Relaxed structures from a DFT study of Ni on W's site in free-standing monolayer 2H-WS2

They can include metastable forms and reference structures, such as a clean host or a free molecule. Learned potentials proposed many of the starting structures, and made any amorphous part.

A slab (NiS72W35, charge -2, net moment 4 μB), relaxed in r2SCAN+rVV10:
108
Lattice="19.0199 0 0 -9.5099 16.4717 0 0 0 19" pbc="T T F"
S 3.201 1.847 7.935
S 6.355 1.831 7.939
S 9.517 1.829 7.938
S 12.685 1.824 7.938
S 15.871 1.813 7.949
S -1.573 4.576 7.931
S 1.59 4.585 7.926
S 4.763 4.588 7.939
S 7.932 4.579 7.938
S 11.102 4.576 7.939
S 14.274 4.568 7.94
S -3.168 7.318 7.938
S -0.001 7.321 7.938
S 3.167 7.322 7.935
S 6.342 7.327 7.938
S 9.514 7.327 7.939
S 12.683 7.322 7.938
S -4.756 10.069 7.938
S -1.589 10.063 7.935
S 1.574 10.061 7.935
S 4.741 10.058 7.935
S 7.922 10.073 7.938
S 11.094 10.077 7.94
S -6.333 12.82 7.932
S -3.169 12.81 7.938
S -0.01 12.804 7.935
S 3.146 12.797 7.933
S 6.301 12.788 7.928
S 9.506 12.836 7.949
S 1.571 15.548 7.935
S 4.715 15.534 7.928
S 7.854 15.515 7.944
S -4.743 15.556 7.925
S -1.585 15.553 7.935
S 0.028 1.789 7.993
S -7.941 15.598 7.989
W 3.234 0.04 9.501
W 7.937 2.748 9.499
W 11.102 2.743 9.499
W 14.274 2.735 9.499
W -1.57 2.764 9.5
W 1.651 2.778 9.501
W 4.773 2.755 9.5
W -3.159 5.489 9.499
W 0.006 5.492 9.5
W 3.164 5.501 9.5
W 6.348 5.499 9.499
W 9.516 5.494 9.499
W 12.688 5.491 9.499
W -4.753 8.237 9.499
W -1.585 8.237 9.499
W 1.583 8.236 9.499
W 4.749 8.235 9.499
W 7.926 8.243 9.499
W 11.099 8.242 9.499
W -6.336 10.991 9.5
W -3.169 10.979 9.499
W -0.008 10.976 9.499
W 3.154 10.972 9.499
W 6.32 10.971 9.499
W 9.506 10.994 9.499
W -7.901 13.729 9.5
W -4.75 13.731 9.5
W -1.585 13.724 9.499
W 1.57 13.717 9.499
W 4.722 13.707 9.499
W 7.868 13.692 9.499
W 6.281 16.437 9.499
Ni 9.362 16.38 9.501
W -3.164 16.461 9.5
W -0.003 16.467 9.499
W 3.152 16.459 9.499
S 0.027 1.791 11.01
S 15.87 1.813 11.049
S -7.942 15.599 11.01
S 3.201 1.848 11.066
S 6.356 1.831 11.06
S 9.517 1.829 11.061
S 12.685 1.824 11.06
S -1.574 4.577 11.068
S 1.59 4.586 11.074
S 4.763 4.589 11.06
S 7.932 4.58 11.06
S 11.102 4.576 11.059
S 14.274 4.568 11.058
S -3.168 7.318 11.061
S -0.001 7.321 11.061
S 3.167 7.323 11.064
S 6.342 7.327 11.06
S 9.514 7.327 11.059
S 12.683 7.322 11.06
S -4.755 10.068 11.061
S -1.589 10.063 11.063
S 1.574 10.061 11.063
S 4.741 10.059 11.063
S 7.922 10.073 11.06
S 11.094 10.076 11.059
S -6.333 12.82 11.067
S -3.169 12.809 11.061
S -0.009 12.804 11.064
S 3.146 12.797 11.065
S 6.3 12.788 11.07
S 9.506 12.836 11.05
S 1.572 15.548 11.063
S 4.715 15.534 11.07
S 7.853 15.515 11.055
S -4.742 15.555 11.075
S -1.584 15.553 11.064

A slab (NiS72W35, charge -2, net moment 4 μB), relaxed in r2SCAN+rVV10:
108
Lattice="19.0199 0 0 -9.5099 16.4717 0 0 0 19" pbc="T T F"
S 7.756 15.459 7.782
S 12.68 1.832 7.95
S 3.133 12.789 7.94
S 6.284 12.761 7.902
S 4.683 15.532 7.902
S 6.328 1.829 8.006
S 9.502 1.83 7.974
S 15.892 1.844 7.951
S -1.566 4.6 7.981
S 1.588 4.565 8.017
S 4.749 4.565 8.006
S 7.92 4.572 7.981
S 11.096 4.576 7.964
S 14.276 4.58 7.959
S -3.162 7.327 7.969
S 0.005 7.322 7.984
S 3.165 7.312 7.984
S 6.336 7.313 7.974
S 9.512 7.32 7.965
S 12.685 7.323 7.963
S 4.737 10.046 7.956
S -4.745 10.068 7.969
S -1.585 10.066 7.972
S 1.573 10.056 7.968
S 7.927 10.064 7.951
S 11.105 10.073 7.96
S -6.309 12.815 7.983
S -3.166 12.814 7.985
S -0.014 12.805 7.968
S 9.543 12.84 7.951
S -4.762 15.564 8.017
S -1.595 15.556 7.984
S 1.559 15.55 7.956
S -0.003 1.792 8.109
S 3.156 1.821 8.054
S -7.958 15.571 8.109
W 7.868 13.712 9.419
W 6.299 16.428 9.418
W 7.93 2.745 9.548
W 11.101 2.743 9.522
W 14.276 2.738 9.507
W -3.166 5.503 9.533
W 6.343 5.494 9.548
W 9.514 5.492 9.53
W 12.687 5.49 9.522
W -4.751 8.237 9.528
W -1.583 8.243 9.539
W 1.585 8.242 9.544
W 4.752 8.236 9.535
W 7.926 8.241 9.523
W 11.099 8.241 9.523
W -6.327 10.977 9.533
W -3.163 10.978 9.539
W -0.002 10.979 9.534
W 3.159 10.975 9.52
W 6.323 10.971 9.504
W 9.51 10.994 9.508
W -1.579 13.722 9.544
W 1.575 13.719 9.52
W 4.727 13.709 9.477
W -0.001 16.468 9.535
W 3.153 16.461 9.504
W 4.759 2.747 9.584
W -1.575 2.8 9.559
W 1.599 2.778 9.623
W 0.003 5.51 9.563
W 3.171 5.504 9.565
W -7.872 13.707 9.56
W -4.736 13.719 9.564
W -6.304 16.466 9.623
W -3.157 16.465 9.565
Ni 0.333 0.191 9.827
S 7.997 15.598 10.874
S 15.861 1.773 11.039
S 6.329 12.823 11.037
S 9.467 12.848 11.04
S 4.76 15.54 11.037
S 6.361 1.831 11.127
S 9.527 1.829 11.096
S 12.694 1.82 11.071
S -1.599 4.616 11.123
S 1.593 4.625 11.149
S 4.767 4.593 11.127
S 7.938 4.582 11.103
S 11.105 4.574 11.085
S 14.268 4.561 11.08
S -3.174 7.328 11.096
S -0.001 7.344 11.113
S 3.175 7.341 11.112
S 6.348 7.334 11.096
S 9.514 7.329 11.085
S 12.68 7.32 11.085
S -4.75 10.058 11.096
S -1.581 10.067 11.102
S 1.586 10.074 11.098
S 4.753 10.074 11.084
S 7.924 10.082 11.071
S 11.085 10.075 11.081
S -6.312 12.778 11.123
S -3.15 12.798 11.114
S 0.008 12.807 11.098
S 3.169 12.81 11.072
S -4.707 15.538 11.149
S -1.565 15.55 11.112
S 1.591 15.549 11.084
S 3.191 1.842 11.169
S -0.012 1.954 11.217
S -7.823 15.483 11.218

A slab (NiS72W35, charge -2, net moment 2 μB), relaxed in r2SCAN+rVV10:
108
Lattice="19.0199 0 0 -9.5099 16.4717 0 0 0 19" pbc="T T F"
S 7.795 15.466 7.769
S 12.675 1.831 7.943
S 15.883 1.852 7.929
S 7.922 10.046 7.946
S 3.145 12.796 7.938
S 6.313 12.768 7.899
S 9.552 12.787 7.929
S 4.703 15.538 7.896
S 6.312 1.824 8.011
S 9.494 1.826 7.974
S -1.572 4.628 7.968
S 1.587 4.589 8.011
S 4.74 4.554 8.007
S 7.913 4.563 7.982
S 11.092 4.571 7.962
S 14.273 4.584 7.953
S -3.164 7.337 7.965
S 0.005 7.338 7.98
S 3.167 7.321 7.982
S 6.331 7.304 7.972
S 9.509 7.309 7.962
S 12.685 7.319 7.96
S -4.745 10.07 7.967
S -1.584 10.075 7.972
S 1.577 10.066 7.967
S 4.743 10.052 7.952
S 11.111 10.055 7.959
S -6.32 12.814 7.984
S -3.173 12.817 7.99
S -0.012 12.812 7.969
S -4.771 15.556 8.025
S -1.6 15.556 7.989
S 1.565 15.552 7.955
S 3.124 1.804 8.074
S -0.013 1.868 8.073
S -8.026 15.591 8.189
W 7.935 13.694 9.406
W 6.342 16.435 9.391
W 11.097 2.739 9.52
W 14.273 2.739 9.496
W -1.601 2.827 9.539
W -3.17 5.513 9.528
W 6.335 5.486 9.548
W 9.51 5.484 9.529
W 12.685 5.486 9.518
W -4.752 8.239 9.526
W 4.754 8.241 9.533
W 7.923 8.227 9.52
W 11.098 8.228 9.52
W -1.585 8.251 9.537
W 1.586 8.252 9.542
W -6.324 10.974 9.533
W -3.166 10.979 9.54
W 0.001 10.987 9.534
W 3.167 10.982 9.518
W 6.329 10.975 9.5
W 9.508 10.969 9.504
W -1.581 13.723 9.547
W 1.583 13.723 9.519
W 4.746 13.717 9.469
W 0.001 16.467 9.536
W 3.166 16.464 9.498
W 4.743 2.739 9.59
W 7.921 2.739 9.55
W 1.56 2.814 9.625
W 0.002 5.528 9.557
W 3.174 5.512 9.564
W 11.106 13.648 9.572
W -4.746 13.716 9.572
W -6.33 16.416 9.631
W -3.166 16.464 9.571
Ni 0.417 0.317 9.813
S 8.097 15.647 10.811
S 15.862 1.776 11.023
S 6.361 12.839 11.021
S 4.797 15.552 11.018
S 6.349 1.828 11.131
S 9.524 1.827 11.096
S 12.697 1.82 11.065
S -1.604 4.63 11.118
S 4.758 4.588 11.128
S 7.932 4.576 11.103
S 11.103 4.569 11.082
S 14.268 4.56 11.074
S 1.591 4.657 11.148
S -3.176 7.334 11.094
S 6.344 7.328 11.095
S 9.511 7.319 11.084
S 12.681 7.314 11.083
S -0.002 7.357 11.112
S 3.177 7.352 11.11
S -4.752 10.056 11.098
S -1.58 10.074 11.102
S 1.592 10.084 11.096
S 4.76 10.082 11.082
S 7.918 10.065 11.068
S 11.088 10.058 11.079
S -6.322 12.766 11.133
S -3.153 12.797 11.116
S 0.014 12.813 11.098
S 3.187 12.82 11.067
S 9.459 12.797 11.057
S -1.565 15.55 11.114
S 1.604 15.553 11.081
S 3.16 1.829 11.165
S -0.015 1.988 11.196
S -7.839 15.453 11.231
S -4.713 15.529 11.159

A slab (NiS72W35, charge -2), relaxed in HSE06:
108
Lattice="18.9535 0 0 -9.4768 16.4142 0 0 0 19" pbc="T T F"
S -6.259 12.729 7.821
S 6.259 12.73 7.82
S 9.477 12.764 7.818
S -7.816 15.473 7.806
S -4.702 15.504 7.842
S 4.703 15.505 7.843
S 7.816 15.473 7.807
S 6.319 1.831 7.9
S 9.477 1.827 7.894
S 12.635 1.831 7.9
S 3.146 1.882 7.919
S 15.808 1.882 7.92
S 4.731 4.569 7.914
S 7.894 4.561 7.898
S 11.059 4.561 7.898
S 14.222 4.569 7.914
S -3.145 7.28 7.905
S 0 7.268 7.923
S 3.145 7.28 7.905
S 6.31 7.29 7.89
S 9.477 7.291 7.883
S 12.643 7.29 7.89
S -4.719 10.013 7.876
S -1.571 10.015 7.889
S 1.571 10.015 7.889
S 4.719 10.013 7.876
S 7.887 10.021 7.858
S 11.066 10.021 7.858
S -3.136 12.756 7.871
S 0 12.757 7.88
S 3.136 12.757 7.871
S -1.57 15.502 7.882
S 1.57 15.502 7.882
S -1.56 4.515 7.962
S 1.56 4.516 7.962
S 0 1.564 8.184
Ni 9.477 15.843 9.19
W -7.823 13.661 9.346
W 7.823 13.661 9.346
W 3.248 0.047 9.414
W 15.706 0.048 9.415
W 9.477 5.475 9.45
W -4.733 8.206 9.448
W 4.733 8.206 9.448
W 7.896 8.214 9.433
W 11.058 8.214 9.433
W -6.306 10.94 9.415
W -3.15 10.938 9.436
W 0 10.939 9.446
W 3.15 10.938 9.436
W 6.306 10.94 9.415
W 9.477 10.95 9.392
W -4.726 13.672 9.41
W -1.572 13.676 9.437
W 1.572 13.676 9.437
W 4.726 13.672 9.41
W -3.15 16.398 9.44
W 0 16.41 9.446
W 3.15 16.398 9.44
W 4.747 2.745 9.47
W 7.901 2.736 9.454
W 11.052 2.736 9.454
W 14.207 2.745 9.47
W -3.151 5.478 9.479
W 0 5.465 9.51
W 3.151 5.478 9.479
W 6.321 5.479 9.458
W 12.632 5.479 9.458
W -1.578 8.207 9.464
W 1.578 8.207 9.464
W 1.609 2.724 9.564
W 17.344 2.724 9.564
S -7.988 15.581 10.777
S 7.989 15.581 10.777
S 9.477 12.814 10.897
S 3.203 1.809 11.043
S 6.333 1.811 11.009
S 9.477 1.819 11.008
S 12.62 1.811 11.009
S 15.751 1.809 11.044
S 4.75 4.571 11.026
S 7.902 4.563 11.011
S 11.052 4.563 11.011
S 14.203 4.571 11.025
S -3.163 7.307 11.022
S 0 7.312 11.035
S 3.163 7.307 11.023
S 6.325 7.311 11.004
S 9.477 7.31 10.994
S 12.629 7.31 11.004
S -4.74 10.04 10.991
S -1.58 10.039 11.008
S 1.581 10.039 11.008
S 4.74 10.04 10.991
S 7.906 10.055 10.969
S 11.048 10.055 10.969
S -6.315 12.777 10.965
S -3.16 12.767 10.984
S 0 12.765 10.999
S 3.16 12.768 10.984
S 6.316 12.777 10.965
S -4.732 15.482 10.995
S -1.577 15.493 11.002
S 1.577 15.493 11.002
S 4.732 15.482 10.995
S -1.594 4.581 11.072
S 1.594 4.581 11.072
S 0 1.929 11.194

A slab (NiS72W35, charge -2, net moment 2 μB), relaxed in HSE06:
108
Lattice="18.9535 0 0 -9.4768 16.4142 0 0 0 19" pbc="T T F"
S 6.281 12.722 7.928
S 9.492 12.744 7.948
S 7.772 15.417 7.854
S 4.678 15.474 7.926
S 3.165 1.83 8.039
S 6.319 1.825 8
S 9.479 1.822 7.978
S 12.642 1.82 7.962
S 15.837 1.817 7.977
S -1.556 4.59 7.979
S 1.59 4.586 7.998
S 4.742 4.561 8
S 7.901 4.557 7.983
S 11.066 4.557 7.974
S 14.233 4.557 7.974
S -3.154 7.303 7.979
S 0.003 7.306 7.988
S 3.158 7.301 7.983
S 6.318 7.289 7.977
S 9.484 7.29 7.972
S 12.646 7.292 7.973
S -4.737 10.037 7.977
S -1.585 10.034 7.978
S 1.566 10.028 7.973
S 4.722 10.017 7.961
S 7.892 10.016 7.96
S 11.07 10.026 7.972
S 3.128 12.747 7.952
S -6.314 12.782 7.981
S -3.166 12.771 7.989
S -0.016 12.762 7.972
S -4.737 15.505 7.996
S -1.586 15.501 7.984
S 1.559 15.494 7.965
S 0.02 1.793 8.126
S -7.991 15.561 8.144
W 7.91 2.735 9.544
W 11.067 2.73 9.527
W 14.228 2.72 9.519
W -3.148 5.482 9.539
W 6.327 5.476 9.544
W 9.487 5.47 9.532
W 12.649 5.467 9.529
W -4.736 8.212 9.533
W -1.58 8.218 9.541
W 1.58 8.22 9.542
W 4.738 8.212 9.534
W 7.901 8.202 9.526
W 11.064 8.202 9.528
W -3.16 10.942 9.539
W -0.006 10.945 9.535
W 3.148 10.937 9.523
W 6.297 10.929 9.512
W 9.472 10.933 9.515
W -6.31 10.951 9.535
W 7.883 13.63 9.455
W -1.579 13.676 9.541
W 1.568 13.669 9.523
W 4.712 13.659 9.493
W 6.29 16.343 9.455
W 0 16.41 9.534
W 3.143 16.401 9.513
W 4.756 2.747 9.568
W -1.587 2.812 9.564
W 1.618 2.825 9.599
W 0.01 5.499 9.559
W 3.167 5.498 9.556
W 11.042 13.616 9.552
W -4.735 13.682 9.555
W -6.255 16.405 9.594
W -3.149 16.409 9.555
Ni 0.498 0.333 9.693
S 7.941 15.518 10.912
S 15.812 1.762 11.048
S 6.31 12.765 11.047
S 3.192 1.841 11.137
S 6.342 1.826 11.111
S 9.495 1.821 11.092
S 12.65 1.81 11.077
S 0.021 1.915 11.146
S 14.226 4.543 11.083
S -1.579 4.606 11.13
S 1.598 4.63 11.144
S 4.755 4.58 11.113
S 7.913 4.563 11.096
S 11.07 4.554 11.085
S -3.162 7.305 11.095
S 0 7.325 11.107
S 3.167 7.322 11.104
S 6.326 7.305 11.091
S 9.484 7.296 11.085
S 12.641 7.291 11.087
S -4.741 10.032 11.094
S -1.582 10.038 11.098
S 1.577 10.042 11.094
S 4.733 10.037 11.085
S 7.889 10.029 11.074
S 11.053 10.029 11.081
S -6.319 12.759 11.117
S -3.154 12.761 11.102
S 0.001 12.765 11.094
S 3.154 12.762 11.075
S 9.433 12.753 11.066
S -7.879 15.495 11.122
S -4.699 15.488 11.138
S -1.565 15.497 11.102
S 1.581 15.492 11.083
S 4.731 15.478 11.052

A slab (NiS72W35, charge -2, net moment 2 μB), relaxed in HSE06:
108
Lattice="18.9535 0 0 -9.4768 16.4142 0 0 0 19" pbc="T T F"
S 0.02 1.917 7.848
S 3.192 1.843 7.857
S 6.343 1.827 7.883
S 9.496 1.821 7.905
S 12.651 1.811 7.923
S 14.226 4.542 7.915
S -1.58 4.607 7.866
S 1.598 4.632 7.851
S 4.756 4.582 7.882
S 7.914 4.564 7.9
S 11.071 4.555 7.913
S -3.162 7.305 7.902
S 0 7.326 7.89
S 3.167 7.324 7.892
S 6.326 7.306 7.906
S 9.484 7.297 7.913
S 12.641 7.291 7.91
S -4.741 10.032 7.902
S -1.581 10.039 7.898
S 1.578 10.044 7.904
S 4.734 10.039 7.914
S 7.889 10.03 7.926
S 11.052 10.029 7.918
S -6.319 12.759 7.88
S -3.154 12.761 7.894
S 0.002 12.766 7.904
S 3.156 12.763 7.925
S 9.431 12.753 7.933
S -7.878 15.494 7.873
S -4.698 15.488 7.857
S -1.564 15.498 7.894
S 1.582 15.493 7.916
S 4.733 15.478 7.949
S 15.813 1.761 7.953
S 6.311 12.767 7.955
S 7.945 15.521 8.093
Ni 0.498 0.334 9.299
W 4.756 2.748 9.426
W -1.586 2.814 9.433
W 1.619 2.826 9.394
W 0.01 5.5 9.436
W 3.167 5.499 9.439
W 11.042 13.616 9.445
W -4.736 13.683 9.44
W -6.255 16.407 9.4
W -3.149 16.41 9.44
W 7.91 2.736 9.452
W 11.067 2.731 9.471
W 14.229 2.721 9.48
W -3.147 5.483 9.459
W 6.327 5.477 9.453
W 9.487 5.47 9.465
W 12.649 5.467 9.468
W -4.736 8.212 9.464
W -1.58 8.219 9.456
W 1.58 8.221 9.455
W 4.738 8.212 9.464
W 7.901 8.203 9.472
W 11.064 8.203 9.47
W -3.16 10.943 9.457
W -0.006 10.945 9.462
W 3.148 10.938 9.475
W 6.297 10.929 9.488
W 9.472 10.933 9.484
W -6.31 10.952 9.462
W 7.885 13.63 9.547
W -1.579 13.677 9.456
W 1.568 13.67 9.475
W 4.712 13.66 9.508
W 6.291 16.343 9.548
W 0 16.411 9.463
W 3.144 16.402 9.487
S -7.993 15.563 10.849
S 0.02 1.792 10.868
S 3.165 1.831 10.955
S 6.318 1.826 10.995
S 9.478 1.823 11.019
S 12.642 1.822 11.037
S 15.838 1.819 11.023
S -1.555 4.592 11.018
S 1.59 4.586 10.997
S 4.742 4.561 10.996
S 7.901 4.557 11.013
S 11.066 4.558 11.024
S 14.233 4.558 11.024
S -3.154 7.304 11.018
S 0.003 7.307 11.008
S 3.158 7.301 11.013
S 6.317 7.289 11.02
S 9.485 7.29 11.026
S 12.646 7.293 11.024
S -4.736 10.038 11.02
S -1.585 10.035 11.018
S 1.566 10.028 11.024
S 4.722 10.016 11.037
S 7.893 10.015 11.039
S 11.071 10.026 11.026
S 3.128 12.747 11.048
S -6.314 12.783 11.016
S -3.166 12.772 11.007
S -0.016 12.763 11.025
S -4.738 15.506 10.998
S -1.587 15.502 11.012
S 1.558 15.495 11.034
S 6.281 12.722 11.073
S 9.494 12.743 11.052
S 4.677 15.475 11.076
S 7.769 15.416 11.152

A slab (NiS72W35, charge -2, net moment 4 μB), relaxed in HSE06:
108
Lattice="18.9535 0 0 -9.4768 16.4142 0 0 0 19" pbc="T T F"
S 7.727 15.404 7.796
S 12.635 1.826 7.942
S 15.837 1.837 7.949
S 4.72 10.01 7.946
S 7.899 10.029 7.942
S 3.121 12.745 7.932
S 6.258 12.715 7.897
S 9.509 12.797 7.949
S 1.552 15.496 7.946
S 4.663 15.477 7.897
S 3.15 1.819 8.04
S 6.309 1.824 7.995
S 9.469 1.824 7.964
S -1.562 4.59 7.972
S 1.585 4.55 8.007
S 4.734 4.551 7.994
S 7.893 4.557 7.97
S 11.057 4.561 7.954
S 14.226 4.564 7.95
S -3.152 7.304 7.959
S 0.005 7.297 7.974
S 3.154 7.287 7.972
S 6.315 7.288 7.963
S 9.479 7.295 7.954
S 12.64 7.298 7.952
S -4.727 10.033 7.959
S -1.579 10.031 7.961
S 1.567 10.021 7.957
S 11.066 10.037 7.95
S -6.283 12.766 7.972
S -3.154 12.77 7.974
S -0.014 12.761 7.958
S -4.743 15.511 8.007
S -1.589 15.502 7.972
S -0.005 1.802 8.094
S -7.917 15.507 8.093
W 7.831 13.656 9.416
W 6.265 16.368 9.416
W 7.904 2.738 9.533
W 11.061 2.734 9.508
W 14.224 2.73 9.495
W -1.567 2.8 9.548
W -3.157 5.487 9.519
W 0.003 5.494 9.548
W 3.161 5.487 9.549
W 6.323 5.476 9.533
W 9.481 5.474 9.515
W 12.641 5.472 9.508
W -4.735 8.209 9.513
W -1.577 8.215 9.524
W 1.58 8.213 9.529
W 4.735 8.207 9.52
W 7.899 8.212 9.508
W 11.06 8.212 9.508
W -6.303 10.936 9.519
W -3.151 10.94 9.524
W -0.002 10.941 9.52
W 3.147 10.936 9.506
W 6.299 10.93 9.491
W 9.477 10.953 9.495
W -7.835 13.657 9.548
W -4.717 13.67 9.548
W -1.574 13.675 9.529
W 1.567 13.671 9.506
W 4.706 13.66 9.468
W -3.144 16.408 9.549
W -0.002 16.411 9.52
W 3.139 16.404 9.492
W 3.2 0.004 9.607
W 4.745 2.74 9.567
W 1.604 2.769 9.607
Ni 0.304 0.175 9.824
S 7.932 15.522 10.888
S 15.806 1.771 11.022
S 6.298 12.77 11.025
S 9.436 12.803 11.022
S 4.731 15.484 11.025
S 3.185 1.839 11.149
S 6.341 1.825 11.106
S 9.493 1.824 11.077
S 12.648 1.815 11.053
S 14.217 4.548 11.063
S -1.595 4.608 11.104
S 1.59 4.611 11.128
S 4.752 4.579 11.106
S 7.911 4.567 11.083
S 11.065 4.559 11.066
S -3.163 7.305 11.077
S -0.001 7.32 11.094
S 3.164 7.315 11.093
S 6.326 7.309 11.077
S 9.481 7.303 11.066
S 12.636 7.295 11.066
S -4.732 10.022 11.077
S -1.576 10.033 11.083
S 1.58 10.039 11.079
S 4.734 10.036 11.066
S 7.896 10.045 11.053
S 11.047 10.039 11.062
S -6.283 12.729 11.105
S -3.138 12.754 11.094
S 0.007 12.762 11.079
S 3.154 12.763 11.056
S -4.689 15.485 11.128
S -1.559 15.496 11.093
S 1.582 15.496 11.066
S -0.016 1.964 11.204
S -7.783 15.417 11.204

A slab (NiS72W35, charge -2, net moment 2 μB), relaxed in HSE06:
108
Lattice="18.9535 0 0 -9.4768 16.4142 0 0 0 19" pbc="T T F"
S 7.725 15.406 7.794
S 12.629 1.826 7.934
S 15.828 1.845 7.935
S 11.053 4.562 7.948
S 14.22 4.567 7.943
S 9.476 7.296 7.949
S 12.637 7.299 7.947
S 4.719 10.011 7.942
S 7.897 10.03 7.937
S 11.063 10.038 7.946
S 3.12 12.744 7.927
S 6.257 12.714 7.893
S 9.51 12.798 7.947
S 1.551 15.496 7.941
S 4.658 15.477 7.89
S 3.146 1.814 8.037
S 6.307 1.824 7.99
S 9.467 1.824 7.958
S -1.566 4.592 7.965
S 1.584 4.556 8
S 4.732 4.55 7.99
S 7.891 4.557 7.965
S -3.154 7.304 7.952
S 0.004 7.299 7.967
S 3.153 7.288 7.967
S 6.313 7.288 7.959
S -4.728 10.031 7.954
S -1.579 10.03 7.956
S 1.567 10.021 7.952
S -6.281 12.762 7.97
S -3.152 12.767 7.968
S -0.013 12.76 7.952
S -4.734 15.507 8.003
S -1.586 15.501 7.967
S -0.009 1.811 8.094
S -7.888 15.495 8.082
W 7.83 13.663 9.411
W 6.264 16.375 9.403
W 7.901 2.738 9.528
W 11.058 2.735 9.502
W 14.218 2.731 9.486
W -1.579 2.799 9.537
W -3.161 5.488 9.512
W 0.001 5.496 9.542
W 3.161 5.488 9.544
W 6.32 5.475 9.528
W 9.478 5.474 9.51
W 12.638 5.473 9.502
W -4.736 8.208 9.508
W -1.579 8.214 9.518
W 1.578 8.213 9.523
W 4.734 8.207 9.515
W 7.897 8.213 9.504
W 11.057 8.212 9.503
W -6.304 10.932 9.515
W -3.15 10.938 9.519
W -0.003 10.94 9.515
W 3.146 10.936 9.502
W 6.298 10.93 9.487
W 9.474 10.954 9.492
W -7.834 13.653 9.547
W -4.712 13.666 9.544
W -1.572 13.674 9.524
W 1.568 13.671 9.501
W 4.704 13.66 9.463
W -3.14 16.408 9.545
W -0.001 16.411 9.515
W 3.136 16.406 9.485
W 4.742 2.738 9.563
W 1.593 2.774 9.598
W -6.269 16.406 9.602
Ni 0.366 0.172 9.803
S 7.943 15.531 10.862
S 12.644 1.816 11.048
S 15.801 1.777 11.013
S 7.894 10.045 11.05
S 6.297 12.771 11.02
S 9.436 12.804 11.02
S 4.733 15.487 11.017
S 3.178 1.835 11.141
S 6.339 1.826 11.102
S 9.491 1.824 11.072
S 14.213 4.548 11.056
S -1.599 4.607 11.095
S 1.587 4.613 11.121
S 4.749 4.577 11.101
S 7.908 4.567 11.079
S 11.062 4.559 11.061
S -3.165 7.303 11.072
S -0.003 7.319 11.089
S 3.162 7.316 11.088
S 6.324 7.309 11.072
S 9.478 7.303 11.061
S 12.633 7.295 11.061
S -4.732 10.02 11.073
S -1.576 10.031 11.078
S 1.579 10.038 11.074
S 4.733 10.037 11.062
S 11.045 10.038 11.059
S -6.279 12.723 11.1
S -3.135 12.75 11.091
S 0.008 12.761 11.074
S 3.153 12.764 11.052
S -4.679 15.482 11.124
S -1.556 15.495 11.089
S 1.583 15.496 11.061
S -0.022 1.966 11.191
S -7.761 15.405 11.206

A slab (NiS72W35, charge -1, net moment 3 μB), relaxed in HSE06:
108
Lattice="18.9535 0 0 -9.4768 16.4142 0 0 0 19" pbc="T T F"
S 7.737 15.411 7.795
S 15.822 1.848 7.946
S 7.899 10.021 7.949
S 3.13 12.75 7.943
S 6.272 12.719 7.908
S 9.512 12.777 7.945
S 4.674 15.486 7.908
S 6.295 1.822 8.008
S 9.462 1.824 7.975
S 12.628 1.83 7.95
S 4.725 4.541 8.008
S -1.57 4.603 7.981
S 1.58 4.565 8.021
S 7.886 4.552 7.982
S 11.05 4.56 7.964
S 14.218 4.571 7.959
S -3.154 7.308 7.969
S 0.005 7.304 7.985
S 3.155 7.289 7.986
S 6.311 7.282 7.975
S 9.475 7.289 7.964
S 12.637 7.296 7.963
S -4.724 10.028 7.969
S -1.575 10.033 7.974
S 1.573 10.025 7.97
S 4.725 10.013 7.957
S 11.068 10.027 7.958
S -6.275 12.752 7.98
S -3.148 12.766 7.985
S -0.008 12.764 7.97
S -4.733 15.5 8.02
S -1.586 15.502 7.987
S 1.558 15.5 7.958
S -0.015 1.825 8.108
S 3.116 1.799 8.069
S -7.903 15.488 8.106
W 7.86 13.665 9.413
W 6.288 16.388 9.413
W 9.477 -0.001 9.533
W 7.894 2.734 9.546
W 11.054 2.735 9.52
W 14.217 2.737 9.503
W -3.166 5.494 9.53
W 6.315 5.469 9.546
W 9.475 5.47 9.527
W 12.635 5.472 9.519
W -4.736 8.208 9.525
W -1.578 8.218 9.537
W 1.581 8.217 9.542
W 4.738 8.208 9.532
W 7.896 8.206 9.519
W 11.056 8.206 9.518
W -6.302 10.926 9.529
W -3.149 10.938 9.536
W 0.003 10.944 9.532
W 3.155 10.941 9.517
W 6.309 10.932 9.5
W 9.479 10.943 9.502
W -1.57 13.674 9.542
W 1.576 13.676 9.518
W 4.72 13.668 9.475
W 3.145 16.411 9.502
W 4.729 2.73 9.583
W -1.589 2.811 9.558
W 1.554 2.785 9.62
W -0.002 5.503 9.561
W 3.163 5.486 9.563
W -7.837 13.632 9.556
W -4.712 13.661 9.561
W -6.288 16.367 9.62
W -3.144 16.41 9.563
Ni 0.322 0.185 9.831
S 7.966 15.542 10.892
S 15.793 1.776 11.032
S 6.32 12.782 11.024
S 9.435 12.789 11.031
S 4.753 15.495 11.025
S 6.329 1.823 11.121
S 9.488 1.824 11.09
S 12.644 1.82 11.064
S -1.605 4.619 11.118
S 1.584 4.626 11.141
S 4.744 4.57 11.121
S 7.904 4.563 11.096
S 11.059 4.558 11.078
S 14.21 4.552 11.074
S -3.166 7.309 11.09
S -0.002 7.327 11.108
S 3.166 7.319 11.105
S 6.324 7.304 11.09
S 9.477 7.298 11.078
S 12.632 7.293 11.078
S -4.731 10.018 11.09
S -1.572 10.035 11.096
S 1.586 10.044 11.091
S 4.742 10.041 11.077
S 7.898 10.04 11.063
S 11.047 10.03 11.073
S -6.279 12.715 11.117
S -3.133 12.749 11.108
S 0.015 12.766 11.092
S 3.167 12.771 11.065
S -4.679 15.473 11.14
S -1.555 15.496 11.106
S 1.59 15.5 11.077
S 3.153 1.82 11.155
S -0.029 1.978 11.205
S -7.779 15.4 11.204
